Relaxed structures from a DFT study of interstitial H in amorphous InGaZnO4 of low density (5.24 g/cm³)

They can include metastable forms and reference structures, such as a clean host or a free molecule. Learned potentials proposed many of the starting structures, and made any amorphous part.

A periodic cell (Ga24HIn24O96Zn24, charge +1), relaxed in HSE06:
169
Lattice="13.4899 0 0 0 13.4899 0 0 0 13.4899" pbc="T T T"
Ga 0.138 4.104 0.05
In 4.917 2.836 0.064
O 11.628 8.255 0.099
O 10.178 11.262 0.416
O 5.611 0.772 0.467
O 9.487 2.573 0.638
Zn 8.226 12.125 0.553
O 7.282 10.455 0.67
O 3.008 2.15 0.78
In 7.543 1.725 0.875
Ga 7.704 7.359 0.869
O 7.921 5.539 0.97
Zn 10.589 0.802 1.231
O 0.55 9.108 1.373
In 3.845 0.206 1.497
O 8.759 0.169 1.55
O 2.622 6.565 1.502
O 10.773 4.81 1.589
Zn 0.767 6.093 1.617
O 6.201 3.109 1.746
O 0.665 4.048 1.792
Ga 12.403 8.405 1.776
O 3.269 10.403 1.801
Zn 2.366 8.646 1.944
Ga 10.049 3.283 2.3
Ga 10.38 10.958 2.265
Ga 7.388 9.961 2.391
O 7.844 8.124 2.519
O 11.259 1.975 2.668
In 1.849 2.665 2.715
In 7.02 4.722 2.74
O 5.538 6.287 2.72
O 12.816 6.829 2.663
O 11.187 9.389 2.736
O 2.531 0.724 3.004
Ga 11.46 5.655 3.063
In 3.553 5.791 3.246
O 5.747 9.781 3.168
O 8.847 10.621 3.191
O 11.005 12.477 3.172
O 8.582 3.36 3.304
Ga 4.199 10.853 3.309
O 4.61 12.665 3.258
H 10.205 13.014 3.276
O 3.542 7.963 3.512
Ga 5.469 7.969 3.478
O 3.338 3.77 3.596
Zn 9.593 8.528 3.63
O 0.48 2.106 4.228
Ga 12.175 2.456 4.192
O 10.427 6.764 4.191
O 11.82 4.304 4.308
Ga 3.67 0.351 4.4
O 7.394 5.329 4.708
O 3.381 10.453 4.875
Zn 11.756 12.399 5.023
Zn 8.639 3.717 5.156
O 4.435 1.739 5.288
O 3.843 5.577 5.349
O 5.694 7.953 5.319
O 11.718 1.061 5.416
Zn 3.332 8.592 5.351
Ga 3.911 3.556 5.471
Zn 8.82 6.5 5.507
O 8.744 8.726 5.53
O 0.137 12.225 5.596
In 0.619 0.72 5.76
Zn 2.125 11.474 5.891
O 2.745 13.329 5.93
In 11.66 5.98 6.01
In 5.785 5.864 6.051
O 9.857 4.954 6.205
O 11.262 10.859 6.163
Ga 7.077 8.573 6.401
O 5.556 3.858 6.475
O 2.452 3.673 6.62
Ga 10.22 9.387 6.58
O 8.745 2.554 6.667
Zn 2.024 5.657 6.69
O 2.497 7.651 6.709
Zn 10.38 1.37 6.818
O 0.001 5.78 6.786
Zn 4.29 0.815 7.048
O 7.427 6.802 7.026
O 11.005 7.784 7.008
Zn 13.127 10.987 7.148
O 1.484 10.413 7.326
O 6.161 0.705 7.608
O 0.587 1.545 7.572
In 6.836 2.712 7.623
O 6.451 9.533 7.774
Ga 9.786 4.099 7.855
Ga 1.778 8.751 7.969
O 10.227 0 8.125
Ga 1.991 2.652 8.06
O 9.574 10.027 8.186
Zn 10.601 11.689 8.244
O 10.978 2.711 8.333
O 3.458 1.656 8.585
O 8.078 4.275 8.637
Zn 13.367 6.377 8.595
O 10.791 5.501 8.664
O 5.192 6.655 8.692
O 2.109 5.713 8.756
O 0.218 8.278 8.779
Zn 12.879 2.258 8.923
Zn 10.438 7.438 8.861
O 12.351 11.14 8.888
Zn 5.1 8.803 8.998
In 7.197 6.184 9.077
Ga 6.86 0.049 9.159
Ga 3.528 6.616 9.405
O 3.142 8.53 9.38
In 7.923 9.698 9.361
O 1.057 3.169 9.544
O 7.619 11.925 9.521
O 5.894 3.062 9.557
O 8.643 7.581 9.608
O 8.118 1.315 9.75
In 10.216 1.174 9.855
Ga 4.595 1.872 10.006
In 12.689 9.594 10.108
O 5.386 0.208 10.326
Zn 11.173 4.637 10.3
O 12.996 5.616 10.401
O 12.194 1.296 10.475
O 6.333 8.869 10.453
In 7.75 3.221 10.621
In 1.446 4.87 10.618
O 11.117 8.277 10.687
O 9.89 3.203 11.033
O 7.554 5.439 11.073
Ga 8.488 12.127 11.115
O 2.984 6.35 11.206
Zn 2.208 8.331 11.219
O 10.153 12.855 11.18
Zn 9.021 6.825 11.388
O 8.659 10.294 11.422
O 0.341 8.514 11.549
O 3.908 2.183 11.688
O 10.574 5.757 11.928
In 12.37 6.985 11.991
O 12.076 10.674 12.055
Ga 12.642 1.424 12.196
In 5.454 12.949 12.246
O 1.598 10.921 12.323
O 5.229 10.891 12.275
O 0.955 0.955 12.352
O 1.537 3.795 12.386
In 6.708 9.392 12.389
Zn 1.569 12.72 12.4
O 7.539 12.956 12.42
Ga 2.304 2.17 12.528
In 10.276 9.384 12.479
Ga 11.203 12.198 12.534
O 6.93 3.033 12.593
O 12.259 3.062 12.945
In 6.648 5.183 12.864
O 8.63 8.053 12.909
O 3.144 8.572 12.914
In 10.352 4.031 12.99
Zn 0.211 9.784 13.067
O 4.685 4.872 13.235
In 3.871 6.718 13.234
In 3.46 10.59 13.243
O 3.427 12.802 13.186
O 13.467 5.891 13.334
O 11.855 0.194 13.361
O 6.052 7.47 13.375

A periodic cell (Ga24HIn24O96Zn24, charge +1), relaxed in r2SCAN:
169
Lattice="13.4899 0 0 0 13.4899 0 0 0 13.4899" pbc="T T T"
In 4.919 2.828 0.13
Ga 0.126 4.145 0.066
O 11.623 8.28 0.061
O 10.118 11.234 0.341
O 5.585 0.76 0.467
In 7.611 1.6 0.573
O 9.386 2.702 0.585
Zn 8.253 12.147 0.599
O 7.208 10.532 0.651
O 3.002 2.162 0.813
Ga 7.633 7.385 0.873
O 7.892 5.564 0.972
O 0.557 9.134 1.345
In 3.805 0.184 1.517
O 2.585 6.606 1.499
O 8.82 0.199 1.565
O 6.341 3.012 1.736
O 10.67 4.843 1.654
Zn 0.74 6.122 1.65
Ga 12.403 8.427 1.737
Zn 10.809 0.387 1.799
O 0.645 4.088 1.818
O 3.261 10.448 1.78
Zn 2.377 8.678 1.913
Ga 10.124 3.188 2.182
Ga 10.423 10.961 2.199
Ga 7.339 10.043 2.376
O 7.621 8.152 2.54
O 11.39 2.033 2.705
In 1.854 2.688 2.719
In 6.926 4.712 2.692
O 5.503 6.276 2.707
O 12.784 6.871 2.661
O 11.163 9.354 2.698
O 11.378 12.338 2.877
O 2.458 0.709 3.008
Ga 11.383 5.76 3.069
O 8.876 10.586 3.131
O 5.735 9.87 3.226
In 3.515 5.842 3.258
Ga 4.16 10.881 3.32
O 4.576 12.694 3.288
H 8.323 2.184 3.368
O 8.68 3.086 3.41
Ga 5.56 8.002 3.417
O 3.594 8.018 3.472
O 3.395 3.788 3.563
Zn 9.557 8.619 3.639
Ga 12.242 2.675 4.245
O 10.312 6.839 4.161
O 0.534 2.234 4.285
O 11.882 4.498 4.342
Ga 3.586 0.363 4.423
O 7.435 5.272 4.631
Zn 11.969 11.844 4.58
O 3.319 10.473 4.875
O 4.417 1.744 5.278
Zn 8.568 3.776 5.268
O 5.707 7.953 5.282
Zn 3.346 8.609 5.32
O 3.794 5.599 5.368
O 11.788 1.439 5.539
Ga 3.897 3.553 5.453
Zn 8.837 6.533 5.494
O 8.726 8.789 5.517
O 0.117 12.224 5.542
In 0.403 0.768 5.785
Zn 2.091 11.522 5.904
O 11.412 10.633 5.965
O 2.716 13.353 5.981
In 5.75 5.901 6.067
In 11.686 5.966 6.06
O 9.853 4.958 6.21
O 5.578 3.874 6.405
Ga 7.072 8.606 6.369
O 2.455 3.675 6.631
Ga 10.232 9.373 6.563
O 8.733 2.551 6.703
Zn 2.052 5.668 6.684
O 2.528 7.68 6.702
Zn 10.422 1.419 6.849
O 0.049 5.797 6.814
Zn 4.249 0.801 7.045
O 7.456 6.818 6.973
O 10.961 7.752 7.017
Zn 13.075 10.962 7.098
O 1.446 10.449 7.333
O 6.132 0.71 7.591
In 6.801 2.722 7.624
O 0.571 1.502 7.651
O 6.445 9.555 7.756
Ga 9.789 4.124 7.882
Ga 1.774 8.782 7.943
Ga 1.98 2.634 8.058
O 9.576 10.114 8.128
O 10.225 0.058 8.153
O 10.985 2.761 8.421
Zn 10.562 11.762 8.356
O 3.457 1.661 8.592
O 8.062 4.33 8.618
Zn 13.409 6.388 8.618
O 5.184 6.656 8.565
O 10.824 5.523 8.656
O 2.11 5.736 8.752
O 0.22 8.298 8.77
O 12.321 11.172 8.844
Zn 10.484 7.448 8.89
Zn 12.896 2.245 9.013
Zn 5.083 8.848 8.963
Ga 6.842 0.078 9.147
In 7.196 6.256 9.053
In 7.929 9.736 9.338
Ga 3.546 6.638 9.367
O 3.154 8.554 9.365
O 5.848 3.127 9.536
O 7.598 11.958 9.548
O 1.087 3.161 9.578
O 8.669 7.631 9.591
O 8.091 1.357 9.732
In 10.203 1.229 9.9
Ga 4.572 1.914 10.021
In 12.714 9.651 10.1
O 5.383 0.254 10.326
Zn 11.214 4.615 10.278
O 13.014 5.616 10.407
O 6.33 8.818 10.411
O 12.179 1.327 10.576
In 7.729 3.281 10.574
In 1.484 4.875 10.63
O 11.122 8.327 10.658
O 9.863 3.25 11.022
O 7.539 5.497 11.06
O 3.039 6.366 11.189
Zn 2.223 8.352 11.195
Ga 8.463 12.179 11.151
O 10.148 12.864 11.164
Zn 9.002 6.879 11.384
O 8.608 10.328 11.411
O 0.362 8.542 11.535
O 3.894 2.205 11.713
O 10.565 5.821 11.878
In 12.382 7.017 11.965
O 12.085 10.72 12.036
O 5.208 10.913 12.185
In 5.421 12.978 12.237
Ga 12.567 1.445 12.328
O 1.57 10.963 12.283
O 1.553 3.839 12.43
In 6.684 9.41 12.355
Zn 1.493 12.756 12.432
O 0.906 0.999 12.456
O 6.873 3.034 12.52
In 10.261 9.421 12.458
O 7.552 13.079 12.47
Ga 2.287 2.191 12.557
Ga 11.196 12.242 12.554
In 6.62 5.194 12.841
O 8.59 8.089 12.927
O 3.123 8.6 12.906
O 12.215 3.134 12.984
In 10.306 4.123 12.968
Zn 0.201 9.821 13.053
In 3.851 6.732 13.242
In 3.442 10.626 13.208
O 3.39 12.826 13.169
O 6.005 7.485 13.347
O 4.68 4.875 13.351
O 13.446 5.935 13.355
O 11.812 0.192 13.472

A periodic cell (Ga24HIn24O96Zn24, charge +1), relaxed in HSE06:
169
Lattice="13.4899 0 0 0 13.4899 0 0 0 13.4899" pbc="T T T"
In 4.919 2.843 0.102
Ga 0.112 4.132 0.055
O 11.607 8.28 0.06
O 10.123 11.24 0.356
O 5.584 0.78 0.451
In 7.598 1.622 0.589
O 9.364 2.727 0.576
Zn 8.261 12.168 0.596
O 7.239 10.537 0.665
O 3.015 2.181 0.798
O 7.864 5.58 0.945
Ga 7.609 7.397 0.851
O 0.543 9.138 1.34
In 3.818 0.213 1.51
O 2.586 6.595 1.503
O 8.814 0.228 1.567
Zn 0.739 6.102 1.631
O 6.329 3.024 1.72
O 10.655 4.84 1.669
Ga 12.401 8.419 1.729
Zn 10.822 0.375 1.811
O 0.649 4.068 1.796
O 3.25 10.455 1.788
Zn 2.37 8.684 1.902
Ga 10.121 3.18 2.168
Ga 10.425 10.95 2.205
Ga 7.34 10.044 2.385
O 7.575 8.153 2.519
O 12.783 6.861 2.642
O 11.389 2.035 2.7
In 1.85 2.694 2.722
In 6.934 4.714 2.65
O 5.507 6.255 2.741
O 11.175 9.351 2.699
O 11.367 12.323 2.896
O 2.483 0.738 2.994
Ga 11.39 5.754 3.07
O 8.885 10.557 3.14
O 5.729 9.886 3.213
In 3.52 5.846 3.254
Ga 4.158 10.894 3.317
O 4.569 12.707 3.272
H 8.377 2.115 3.37
O 8.69 3.029 3.399
Ga 5.569 8.012 3.393
O 3.607 8.012 3.458
O 3.356 3.807 3.576
Zn 9.583 8.622 3.663
Ga 12.241 2.674 4.238
O 10.335 6.836 4.168
O 0.525 2.21 4.272
O 11.9 4.499 4.343
Ga 3.596 0.377 4.415
O 7.49 5.248 4.573
Zn 11.982 11.813 4.59
O 3.313 10.469 4.86
Zn 8.604 3.744 5.238
O 5.751 7.939 5.244
O 4.407 1.758 5.282
Zn 3.326 8.604 5.298
O 3.829 5.607 5.35
O 11.78 1.452 5.538
Ga 3.894 3.565 5.455
Zn 8.871 6.524 5.512
O 8.738 8.761 5.539
O 0.117 12.234 5.553
In 0.372 0.768 5.781
In 5.824 5.862 5.899
Zn 2.111 11.525 5.915
O 11.428 10.601 5.977
O 2.748 13.343 5.967
In 11.693 5.951 6.066
O 9.87 4.934 6.206
O 5.601 3.878 6.375
Ga 7.074 8.578 6.375
O 2.473 3.704 6.647
Ga 10.24 9.358 6.582
O 8.719 2.544 6.699
Zn 2.061 5.689 6.708
O 2.517 7.698 6.702
O 0.042 5.805 6.822
Zn 10.408 1.408 6.852
Zn 4.25 0.784 7.043
O 7.425 6.773 6.953
O 10.947 7.725 7.02
Zn 13.095 10.953 7.115
O 1.469 10.459 7.346
O 6.137 0.715 7.603
O 0.587 1.505 7.629
In 6.79 2.722 7.607
O 6.458 9.528 7.755
Ga 9.779 4.104 7.879
Ga 1.985 2.64 8.05
Ga 1.79 8.795 7.963
O 9.577 10.106 8.134
O 10.236 0.051 8.164
O 10.977 2.749 8.418
Zn 10.572 11.753 8.36
O 3.456 1.663 8.586
O 8.053 4.304 8.612
Zn 13.428 6.419 8.62
O 10.779 5.509 8.662
O 5.196 6.712 8.74
O 2.113 5.761 8.78
O 0.219 8.326 8.766
Zn 10.444 7.431 8.892
O 12.325 11.158 8.857
Zn 12.904 2.222 9.004
In 7.192 6.216 9.031
Zn 5.101 8.831 8.999
Ga 6.845 0.085 9.159
In 7.927 9.755 9.337
Ga 3.532 6.657 9.437
O 3.136 8.567 9.395
O 5.86 3.097 9.526
O 1.078 3.183 9.548
O 7.612 11.971 9.548
O 8.623 7.625 9.579
O 8.102 1.34 9.766
In 10.208 1.229 9.898
Ga 4.57 1.905 10.014
In 12.69 9.636 10.104
O 5.38 0.249 10.335
Zn 11.197 4.632 10.281
O 13.002 5.634 10.404
O 6.337 8.95 10.44
O 12.174 1.334 10.578
In 7.728 3.265 10.572
In 1.455 4.876 10.624
O 11.105 8.319 10.662
O 9.855 3.251 11.02
O 7.539 5.481 11.047
O 2.986 6.37 11.233
Zn 2.203 8.378 11.228
Ga 8.47 12.189 11.15
O 10.147 12.885 11.185
Zn 8.985 6.88 11.378
O 8.637 10.346 11.416
O 0.332 8.545 11.538
O 3.886 2.223 11.697
O 10.553 5.816 11.889
In 12.364 7.017 11.974
O 12.067 10.718 12.038
In 5.423 12.98 12.243
Ga 12.573 1.434 12.327
O 5.206 10.932 12.26
O 1.583 10.963 12.289
O 0.913 1.001 12.44
O 1.52 3.826 12.404
In 6.696 9.45 12.376
Zn 1.523 12.762 12.419
O 6.868 3.043 12.515
In 10.257 9.424 12.461
O 7.543 13.067 12.467
Ga 2.287 2.198 12.553
Ga 11.19 12.24 12.56
In 6.615 5.201 12.813
O 8.582 8.099 12.92
O 3.118 8.606 12.937
O 12.202 3.116 12.989
In 10.307 4.11 12.953
Zn 0.193 9.836 13.049
In 3.843 6.737 13.243
In 3.434 10.633 13.23
O 3.395 12.837 13.184
O 4.688 4.889 13.33
O 13.418 5.917 13.348
O 5.991 7.5 13.329
O 11.83 0.179 13.473

A periodic cell (Ga24HIn24O96Zn24, charge -1), relaxed in r2SCAN:
169
Lattice="13.4899 0 0 0 13.4899 0 0 0 13.4899" pbc="T T T"
In 4.905 2.861 0.082
Ga 0.152 4.115 0.062
O 11.599 8.243 0.052
O 10.115 11.222 0.312
O 5.662 0.863 0.387
Zn 8.207 12.148 0.538
O 9.427 2.685 0.602
O 7.289 10.448 0.598
In 7.594 1.727 0.794
O 3.031 2.147 0.784
Ga 7.688 7.417 0.857
O 7.959 5.603 0.97
H 4.982 11.905 1.118
O 0.51 9.126 1.346
In 4.045 0.006 1.517
O 8.798 0.169 1.511
O 2.585 6.589 1.505
O 10.812 4.824 1.588
O 6.263 3.146 1.72
Zn 0.74 6.087 1.656
Ga 12.366 8.416 1.728
Zn 10.752 0.423 1.786
O 0.68 4.049 1.81
Zn 2.337 8.644 1.91
O 3.09 10.437 1.922
Ga 10.08 3.246 2.235
Ga 10.367 10.976 2.187
Ga 7.328 10.037 2.35
O 7.728 8.165 2.529
In 1.93 2.61 2.641
O 11.357 2.047 2.701
In 7.064 4.739 2.748
O 5.539 6.277 2.705
O 12.796 6.874 2.659
O 11.098 9.346 2.663
O 2.629 0.656 2.919
O 11.356 12.342 2.85
Ga 11.407 5.734 3.053
O 5.697 9.81 3.141
O 8.826 10.648 3.134
In 3.543 5.803 3.247
O 8.666 3.42 3.323
Ga 5.507 7.978 3.436
Ga 4.149 10.88 3.365
O 3.562 7.964 3.509
O 4.674 12.64 3.544
O 3.363 3.776 3.591
Zn 9.521 8.567 3.598
O 0.569 2.129 4.185
Ga 12.29 2.655 4.191
O 10.336 6.805 4.157
O 11.96 4.49 4.329
Ga 3.605 0.351 4.45
Zn 11.975 11.841 4.541
O 7.382 5.329 4.745
O 3.342 10.43 4.941
Zn 8.673 3.717 5.168
O 4.381 1.763 5.311
O 5.685 7.972 5.299
O 3.795 5.604 5.378
Zn 3.366 8.569 5.356
O 11.836 1.465 5.536
Ga 3.875 3.569 5.475
Zn 8.823 6.504 5.508
O 8.725 8.757 5.499
O 0.107 12.209 5.527
In 0.438 0.756 5.779
O 11.425 10.604 5.916
Zn 2.106 11.516 5.909
In 11.704 5.962 6.032
O 2.657 13.378 5.986
In 5.756 5.894 6.09
O 9.878 4.959 6.201
Ga 7.07 8.605 6.369
O 5.521 3.88 6.481
Ga 10.241 9.355 6.526
O 2.422 3.692 6.643
O 8.765 2.59 6.707
Zn 2.064 5.683 6.714
Zn 10.454 1.442 6.832
O 0.061 5.82 6.815
O 2.546 7.683 6.767
O 7.437 6.85 7.028
O 10.979 7.746 7.003
Zn 4.255 0.842 7.056
Zn 13.063 10.957 7.077
O 1.44 10.469 7.355
O 6.143 0.733 7.579
In 6.83 2.747 7.619
O 0.569 1.498 7.651
O 6.441 9.58 7.742
Ga 9.783 4.131 7.87
Ga 1.777 8.807 7.979
O 10.247 0.063 8.123
Ga 1.965 2.642 8.067
O 9.576 10.115 8.076
Zn 10.55 11.762 8.343
O 10.988 2.764 8.411
O 3.445 1.671 8.6
O 8.069 4.354 8.632
Zn 13.425 6.386 8.628
O 5.152 6.685 8.611
O 10.844 5.512 8.655
O 2.111 5.755 8.794
O 0.208 8.307 8.763
O 12.307 11.156 8.828
Zn 10.509 7.433 8.877
Zn 12.883 2.263 8.999
Zn 5.083 8.858 8.952
Ga 6.854 0.086 9.133
In 7.172 6.282 9.094
In 7.949 9.706 9.306
Ga 3.517 6.695 9.426
O 3.149 8.616 9.409
O 5.871 3.131 9.534
O 7.63 11.955 9.467
O 1.053 3.204 9.556
O 8.704 7.623 9.58
O 8.101 1.373 9.706
In 10.202 1.227 9.885
Ga 4.59 1.923 10.011
In 12.722 9.652 10.105
O 5.396 0.26 10.301
Zn 11.221 4.614 10.284
O 13.027 5.623 10.411
O 6.356 8.76 10.378
O 12.176 1.307 10.546
In 7.738 3.292 10.595
In 1.495 4.88 10.67
O 11.148 8.319 10.651
O 9.878 3.245 11.021
O 7.539 5.518 11.075
Ga 8.477 12.134 11.086
O 10.162 12.831 11.117
O 3.008 6.439 11.236
Zn 2.28 8.5 11.304
O 8.635 10.289 11.338
Zn 9.032 6.857 11.374
O 0.384 8.56 11.546
O 3.885 2.285 11.662
O 10.592 5.804 11.877
In 12.409 7.013 11.972
O 12.111 10.729 12.037
O 5.176 10.877 12.103
In 5.426 12.959 12.22
Ga 12.572 1.43 12.299
In 6.666 9.4 12.318
O 0.895 0.96 12.39
O 1.558 3.773 12.415
In 10.266 9.415 12.445
O 1.665 10.92 12.353
Zn 1.539 12.726 12.356
O 7.53 12.966 12.384
O 6.918 3.087 12.542
Ga 11.187 12.242 12.545
Ga 2.308 2.111 12.554
O 12.243 3.126 12.936
In 6.651 5.201 12.889
O 8.617 8.083 12.883
In 10.336 4.106 12.984
O 3.186 8.671 13.025
O 3.379 12.983 12.998
Zn 0.228 9.847 13.07
O 4.676 4.911 13.273
O 0.014 5.914 13.332
In 3.875 6.771 13.261
O 6.038 7.505 13.363
In 3.545 10.736 13.388
O 11.788 0.203 13.451

A periodic cell (Ga24HIn24O96Zn24, charge -1), relaxed in HSE06:
169
Lattice="13.4899 0 0 0 13.4899 0 0 0 13.4899" pbc="T T T"
Ga 0.141 4.111 0.049
O 11.602 8.259 0.049
In 4.901 2.876 0.073
O 10.115 11.226 0.327
O 5.662 0.888 0.377
Zn 8.201 12.159 0.547
O 9.405 2.712 0.594
O 7.303 10.444 0.617
In 7.584 1.748 0.803
O 3.025 2.199 0.765
Ga 7.689 7.427 0.837
O 7.935 5.614 0.952
H 5.044 11.931 1.16
O 0.501 9.145 1.351
O 8.789 0.195 1.505
O 2.599 6.579 1.505
In 4.101 13.483 1.532
O 10.805 4.82 1.593
Zn 0.752 6.072 1.632
O 6.256 3.163 1.711
Ga 12.368 8.415 1.727
Zn 10.755 0.409 1.8
O 0.688 4.035 1.786
Zn 2.331 8.657 1.898
O 3.123 10.441 1.922
Ga 10.073 3.243 2.224
Ga 10.363 10.967 2.198
Ga 7.346 10.018 2.363
O 7.789 8.165 2.503
In 1.939 2.61 2.627
O 12.809 6.868 2.638
O 11.341 2.045 2.703
In 7.079 4.746 2.72
O 5.543 6.282 2.731
O 11.096 9.337 2.662
O 2.701 0.685 2.899
O 11.357 12.325 2.86
Ga 11.438 5.716 3.045
O 5.707 9.792 3.136
O 8.824 10.665 3.143
In 3.549 5.795 3.237
O 8.656 3.407 3.303
Ga 5.465 7.982 3.449
Ga 4.172 10.884 3.371
O 3.54 7.951 3.511
O 3.334 3.786 3.6
Zn 9.537 8.534 3.591
O 4.695 12.634 3.583
O 0.569 2.087 4.151
Ga 12.298 2.64 4.178
O 10.39 6.786 4.173
O 11.986 4.476 4.32
Ga 3.628 0.363 4.452
Zn 11.984 11.817 4.549
O 7.425 5.335 4.701
O 3.336 10.423 4.927
Zn 8.683 3.705 5.149
O 4.377 1.775 5.328
O 5.701 7.96 5.292
Zn 3.312 8.567 5.346
O 3.823 5.605 5.359
O 11.845 1.468 5.533
Ga 3.875 3.579 5.478
Zn 8.849 6.5 5.521
O 8.732 8.721 5.506
O 0.11 12.211 5.534
In 0.432 0.749 5.767
O 11.431 10.583 5.928
Zn 2.121 11.519 5.914
In 5.799 5.87 5.987
In 11.703 5.961 6.006
O 2.667 13.378 5.971
O 9.893 4.941 6.196
Ga 7.072 8.582 6.376
O 5.546 3.886 6.459
Ga 10.241 9.341 6.531
O 8.75 2.582 6.692
O 2.438 3.713 6.655
Zn 2.051 5.691 6.735
Zn 10.446 1.432 6.824
O 0.037 5.827 6.814
O 2.518 7.686 6.769
O 7.408 6.813 7.017
O 10.964 7.727 7.002
Zn 4.252 0.83 7.064
Zn 13.081 10.947 7.088
O 1.461 10.468 7.36
O 6.143 0.734 7.594
O 0.586 1.496 7.625
In 6.824 2.741 7.606
O 6.454 9.557 7.743
Ga 9.78 4.114 7.863
Ga 1.783 8.812 8
O 10.255 0.057 8.125
Ga 1.967 2.646 8.06
O 9.564 10.107 8.069
Zn 10.553 11.751 8.327
O 10.979 2.751 8.402
O 3.442 1.677 8.602
O 8.064 4.326 8.625
Zn 13.412 6.415 8.62
O 10.798 5.502 8.667
O 5.166 6.719 8.743
O 2.115 5.774 8.813
O 0.202 8.329 8.765
O 12.305 11.14 8.832
Zn 10.467 7.42 8.872
Zn 12.887 2.235 8.981
Zn 5.099 8.847 8.983
Ga 6.853 0.09 9.147
In 7.175 6.237 9.074
In 7.946 9.723 9.31
O 3.136 8.618 9.427
O 5.884 3.101 9.525
O 1.035 3.224 9.523
Ga 3.51 6.704 9.475
O 7.638 11.965 9.471
O 8.659 7.618 9.568
O 8.109 1.357 9.733
In 10.204 1.222 9.877
Ga 4.589 1.917 10.012
In 12.692 9.641 10.109
O 5.389 0.254 10.313
Zn 11.2 4.629 10.291
O 13.011 5.645 10.405
O 6.36 8.88 10.409
O 12.169 1.311 10.544
In 7.739 3.274 10.595
In 1.461 4.888 10.649
O 11.129 8.311 10.654
O 9.871 3.244 11.02
O 7.538 5.504 11.063
Ga 8.48 12.139 11.09
O 10.151 12.858 11.143
O 2.971 6.443 11.266
Zn 2.253 8.494 11.327
O 8.664 10.303 11.338
Zn 9.019 6.86 11.365
O 0.355 8.568 11.547
O 3.88 2.292 11.655
O 10.583 5.8 11.891
In 12.391 7.016 11.977
O 12.083 10.73 12.033
O 5.165 10.89 12.166
In 5.42 12.961 12.23
Ga 12.579 1.42 12.293
In 6.669 9.434 12.344
O 0.906 0.977 12.372
O 1.528 3.785 12.38
In 10.263 9.421 12.45
O 1.654 10.934 12.371
Zn 1.567 12.746 12.364
O 7.511 12.938 12.386
Ga 2.304 2.143 12.548
O 6.91 3.096 12.534
Ga 11.174 12.243 12.553
O 12.238 3.112 12.936
In 6.656 5.2 12.868
O 8.623 8.088 12.871
In 10.345 4.093 12.974
O 3.169 8.666 13.046
O 3.394 12.972 13.036
Zn 0.205 9.861 13.066
O 4.691 4.928 13.258
O 13.472 5.904 13.328
In 3.879 6.776 13.26
O 11.809 0.192 13.448
O 6.038 7.527 13.359
In 3.519 10.733 13.391
